Relaxed crystal structures

LuFe2Si2 (Pbcm), relaxed in r2SCAN:
{"group": "Pbcm", "cell": {"a": 7.614, "b": 7.161, "c": 5.105}, "sites": [["Lu", "4d", 0.2459, 0.0935, 0.25], ["Fe", "4d", 0.1144, 0.4903, 0.25], ["Fe", "4c", 0.6105, 0.25, 0], ["Si", "4d", 0.413, 0.4502, 0.25], ["Si", "4c", 0.9466, 0.25, 0]]}
